Relaxed structures: F-43m ZnS(110) on Pnma La2TiO5(001)

2 cells of ZnS(110) on 1 of La2TiO5(001), with [1-10] along [010]; the film is strained by +3.2% and +2.4% in the plane and −1.7% along its normal. The learned potential PET-MAD placed the film on the substrate, for up to three pairs of terminations. DFT then relaxed up to 6 Å on each side of the interface, with the rest of the substrate held and the rest of the film rigid, and the same atoms of each slab alone.

The interface (16 La, 40 O, 20 S, 8 Ti and 20 Zn atoms), relaxed in r2SCAN+rVV10:
104
Lattice="3.9194 0 0 0 10.9959 0 0 0 53.76" pbc="T T F"
O 2.942 2.511 6.861
La 0.976 3.834 7.085
O 2.947 8.784 7.428
O 2.945 5.235 7.724
Ti 0.974 8.959 7.856
O 0.979 10.551 8.563
La 2.939 1.129 8.765
O 0.978 2.503 8.991
O 0.983 7.912 9.291
La 2.944 6.413 9.592
O 0.984 5.174 10.378
O 2.937 2.94 10.678
Ti 0.994 3.421 10.662
O 2.939 10.926 10.929
La 0.98 9.537 11.353
O 2.94 8.006 11.667
O 0.98 3.003 12.451
La 2.939 1.494 12.756
O 0.98 0.092 13.224
Ti 2.939 7.625 13.515
O 0.98 8.112 13.477
O 2.939 5.906 13.994
La 0.98 4.445 14.502
O 2.939 3.089 14.664
O 2.939 8.587 15.145
La 0.98 9.943 15.307
O 2.939 0.408 15.815
Ti 2.939 2.127 16.294
O 0.98 2.614 16.332
O 0.98 5.59 16.586
La 2.939 6.992 17.053
O 0.98 8.501 17.359
O 2.939 2.495 18.14
La 0.98 4.004 18.445
O 2.939 5.406 18.912
O 2.939 8.382 19.166
Ti 0.98 8.868 19.204
O 0.98 10.588 19.683
La 2.939 1.053 20.191
O 0.98 2.409 20.353
O 0.98 7.906 20.834
La 2.939 6.551 20.997
O 0.98 5.09 21.504
O 2.939 2.884 22.021
Ti 0.98 3.371 21.983
O 2.939 10.904 22.275
La 0.98 9.502 22.742
O 2.939 7.993 23.048
O 0.981 2.967 23.844
La 2.941 1.443 24.192
O 0.981 0.058 24.564
Ti 2.96 7.57 24.831
O 0.979 8.046 24.82
O 2.949 5.801 25.077
La 0.987 4.559 25.81
O 2.946 3.116 26.398
O 2.939 8.54 26.462
La 0.981 9.853 26.69
O 2.941 0.528 26.815
O 0.984 5.842 27.568
Ti 2.943 1.98 27.784
O 0.987 2.225 28.317
La 2.941 6.969 28.349
O 0.983 8.404 28.571
S 2.948 10.695 29.994
Zn 0.988 3.309 30.083
S 2.948 4.551 30.093
Zn 0.988 9.422 30.199
S 0.992 7.545 31.793
Zn 2.952 6.13 31.902
Zn 2.95 0.756 32.027
S 0.99 2.035 32.028
Zn 0.992 3.484 33.82
S 2.952 4.808 33.805
Zn 0.993 8.901 33.762
S 2.952 10.233 33.802
Zn 2.954 0.699 35.662
S 0.993 2.033 35.661
Zn 2.954 6.197 35.662
S 0.993 7.531 35.661
Zn 0.994 3.448 37.528
S 2.953 4.782 37.527
Zn 0.994 8.946 37.528
S 2.953 10.279 37.527
Zn 2.954 0.699 39.394
S 0.993 2.033 39.393
Zn 2.954 6.197 39.394
S 0.993 7.531 39.393
Zn 0.994 3.448 41.26
S 2.953 4.782 41.259
Zn 0.994 8.946 41.26
S 2.953 10.279 41.259
Zn 2.954 0.704 43.102
S 0.993 2.046 43.139
Zn 2.954 6.202 43.102
S 0.993 7.544 43.139
S 2.953 4.784 44.99
S 2.953 10.282 44.99
Zn 0.994 3.455 45.057
Zn 0.994 8.953 45.057
Zn 2.949 1.083 46.406
Zn 2.949 6.582 46.406
S 0.991 2.103 46.935
S 0.991 7.601 46.935

The strained slab of F-43m ZnS(110) alone (20 S and 20 Zn atoms), relaxed in r2SCAN+rVV10:
40
Lattice="3.9194 0 0 0 10.9959 0 0 0 30.24" pbc="T T F"
S 2.958 4.842 6.646
S 2.961 10.34 6.646
Zn 0.997 3.829 7.177
Zn 1 9.328 7.179
Zn 2.962 0.698 8.521
Zn 2.96 6.198 8.521
S 1.002 2.028 8.596
S 0.999 7.527 8.597
S 2.96 4.793 10.443
S 2.961 10.29 10.444
Zn 1.001 3.453 10.479
Zn 1.001 8.949 10.48
Zn 2.959 0.69 12.321
S 0.998 2.024 12.321
Zn 2.959 6.188 12.321
S 0.998 7.522 12.321
Zn 0.999 3.439 14.188
S 2.958 4.773 14.187
Zn 0.999 8.937 14.188
S 2.958 10.271 14.187
Zn 2.959 0.69 16.054
S 0.998 2.024 16.053
Zn 2.959 6.188 16.054
S 0.998 7.522 16.053
Zn 0.999 3.439 17.92
S 2.958 4.773 17.919
Zn 0.999 8.937 17.92
S 2.958 10.271 17.919
Zn 2.959 0.695 19.762
S 0.998 2.038 19.799
Zn 2.959 6.193 19.762
S 0.998 7.536 19.799
Zn 0.999 3.446 21.717
S 2.957 4.775 21.65
Zn 0.999 8.944 21.717
S 2.957 10.273 21.65
Zn 2.954 1.075 23.066
Zn 2.954 6.573 23.066
S 0.996 2.095 23.594
S 0.996 7.593 23.594

The interface (16 La, 40 O, 20 S, 8 Ti and 20 Zn atoms), relaxed in r2SCAN+rVV10:
104
Lattice="3.9194 0 0 0 10.9959 0 0 0 56" pbc="T T F"
La 2.939 7.465 7.093
O 0.976 6.422 7.434
O 0.981 9.132 7.596
O 2.94 8.225 9.323
Ti 0.977 8.872 9.36
O 0.979 10.458 10.188
La 2.939 1.049 10.401
O 0.979 2.314 10.51
O 0.981 7.804 11.04
La 2.941 6.545 11.216
O 0.983 5.094 11.773
O 2.938 2.851 12.143
Ti 0.985 3.352 12.075
O 2.939 10.923 12.401
La 0.98 9.512 12.798
O 2.939 7.957 13.139
O 0.98 3.003 13.934
La 2.939 1.494 14.24
O 0.98 0.092 14.707
Ti 2.939 7.625 14.999
O 0.98 8.112 14.96
O 2.939 5.906 15.478
La 0.98 4.445 15.985
O 2.939 3.089 16.148
O 2.939 8.587 16.629
La 0.98 9.943 16.791
O 2.939 0.408 17.299
Ti 2.939 2.127 17.778
O 0.98 2.614 17.816
O 0.98 5.59 18.069
La 2.939 6.992 18.537
O 0.98 8.501 18.842
O 2.939 2.495 19.623
La 0.98 4.004 19.929
O 2.939 5.406 20.396
O 2.939 8.382 20.649
Ti 0.98 8.868 20.688
O 0.98 10.588 21.167
La 2.939 1.053 21.674
O 0.98 2.409 21.837
O 0.98 7.906 22.318
La 2.939 6.551 22.48
O 0.98 5.09 22.988
O 2.939 2.884 23.505
Ti 0.98 3.371 23.467
O 2.939 10.904 23.758
La 0.98 9.502 24.226
O 2.939 7.993 24.531
O 0.98 3.06 25.32
La 2.94 1.496 25.582
O 0.98 0.1 26.1
O 0.98 8.085 26.332
Ti 2.939 7.623 26.397
O 2.939 5.861 26.741
O 2.939 3.087 27.34
La 0.979 4.475 27.32
O 2.94 8.677 27.953
La 0.98 9.943 28.122
O 2.941 0.465 28.794
Ti 2.939 2.356 29.063
O 0.981 2.53 29.059
O 2.943 4.245 29.803
Zn 2.941 0.19 30.861
O 2.939 2.09 31.063
La 0.979 3.597 31.183
S 0.981 10.187 31.484
S 0.99 6.499 32.065
Zn 2.95 7.598 32.47
S 2.949 3.882 33.899
Zn 0.985 10.402 33.85
Zn 0.99 5.2 34.075
S 2.945 9.155 34.119
S 0.985 0.976 35.662
Zn 2.946 2.368 35.702
S 0.988 6.536 35.92
Zn 2.947 7.782 35.941
S 2.948 3.751 37.687
Zn 0.99 5.085 37.687
S 2.948 9.249 37.687
Zn 0.99 10.583 37.687
S 0.989 1.002 39.553
Zn 2.949 2.336 39.553
S 0.989 6.5 39.553
Zn 2.949 7.834 39.553
S 2.948 3.751 41.419
Zn 0.99 5.085 41.419
S 2.948 9.249 41.419
Zn 0.99 10.583 41.419
S 0.989 1.002 43.285
Zn 2.949 2.336 43.285
S 0.989 6.5 43.285
Zn 2.949 7.834 43.285
Zn 0.99 5.08 45.128
Zn 0.99 10.578 45.128
S 2.948 3.737 45.165
S 2.948 9.235 45.165
S 0.988 1 47.016
S 0.988 6.498 47.016
Zn 2.949 2.329 47.083
Zn 2.949 7.827 47.083
Zn 0.985 4.7 48.431
Zn 0.985 10.198 48.431
S 2.946 3.681 48.96
S 2.946 9.179 48.96

The interface (16 La, 40 O, 20 S, 8 Ti and 20 Zn atoms), relaxed in r2SCAN+rVV10:
104
Lattice="3.9194 0 0 0 10.9959 0 0 0 56" pbc="T T F"
La 2.944 6.976 6.96
O 0.983 8.088 7.047
O 2.899 5.631 8.532
O 2.946 8.518 8.74
Ti 0.978 8.883 8.866
O 0.982 10.592 9.3
La 2.939 1.161 9.889
O 0.978 2.38 10.067
O 0.983 7.931 10.439
La 2.94 6.422 10.656
O 0.98 5.184 11.437
Ti 0.984 3.417 11.631
O 2.939 2.945 11.68
O 2.939 10.953 11.859
La 0.98 9.495 12.367
O 2.94 8.036 12.689
O 0.98 3.003 13.455
La 2.939 1.494 13.761
O 0.98 0.092 14.228
Ti 2.939 7.625 14.52
O 0.98 8.112 14.482
O 2.939 5.906 14.999
La 0.98 4.445 15.506
O 2.939 3.089 15.669
O 2.939 8.587 16.15
La 0.98 9.943 16.312
O 2.939 0.408 16.82
Ti 2.939 2.127 17.299
O 0.98 2.614 17.337
O 0.98 5.59 17.59
La 2.939 6.992 18.058
O 0.98 8.501 18.363
O 2.939 2.495 19.144
La 0.98 4.004 19.45
O 2.939 5.406 19.917
O 2.939 8.382 20.171
Ti 0.98 8.868 20.209
O 0.98 10.588 20.688
La 2.939 1.053 21.195
O 0.98 2.409 21.358
O 0.98 7.906 21.839
La 2.939 6.551 22.001
O 0.98 5.09 22.509
O 2.939 2.884 23.026
Ti 0.98 3.371 22.988
O 2.939 10.904 23.279
La 0.98 9.502 23.747
O 2.939 7.993 24.052
O 0.979 2.961 24.825
La 2.94 1.488 25.14
O 0.982 0.056 25.621
O 0.981 8.06 25.84
Ti 2.942 7.594 25.882
O 2.936 5.82 26.065
La 0.976 4.567 26.774
O 2.946 3.078 27.067
O 2.942 8.635 27.461
La 0.984 9.87 27.596
O 2.954 0.429 28.133
Ti 2.962 2.125 28.623
O 1.004 2.454 28.782
O 0.768 5.376 28.876
O 2.965 2.888 30.531
La 0.995 4.184 30.514
Zn 3.015 1.788 32.142
S 1.058 0.62 32.157
S 1.157 6.566 32.387
Zn 3.119 7.595 32.862
S 3.085 3.633 33.985
Zn 1.131 4.96 34.175
Zn 1.101 10.606 34.175
S 3.066 9.275 34.327
Zn 3.086 2.333 35.977
S 1.112 6.412 36.036
S 1.125 1.001 36.054
Zn 3.07 7.749 36.102
S 3.081 3.707 37.907
Zn 1.122 5.041 37.907
S 3.081 9.205 37.907
Zn 1.122 10.539 37.907
S 1.121 0.958 39.773
Zn 3.082 2.292 39.773
S 1.121 6.456 39.773
Zn 3.082 7.79 39.773
S 3.081 3.707 41.639
Zn 1.122 5.041 41.639
S 3.081 9.205 41.639
Zn 1.122 10.539 41.639
S 1.121 0.958 43.505
Zn 3.082 2.292 43.505
S 1.121 6.456 43.505
Zn 3.082 7.79 43.505
Zn 1.122 5.036 45.348
Zn 1.122 10.534 45.348
S 3.081 3.693 45.385
S 3.081 9.191 45.385
S 1.121 0.956 47.236
S 1.121 6.454 47.236
Zn 3.082 2.285 47.303
Zn 3.082 7.783 47.303
Zn 1.118 4.656 48.651
Zn 1.118 10.154 48.651
S 3.078 3.636 49.18
S 3.078 9.134 49.18
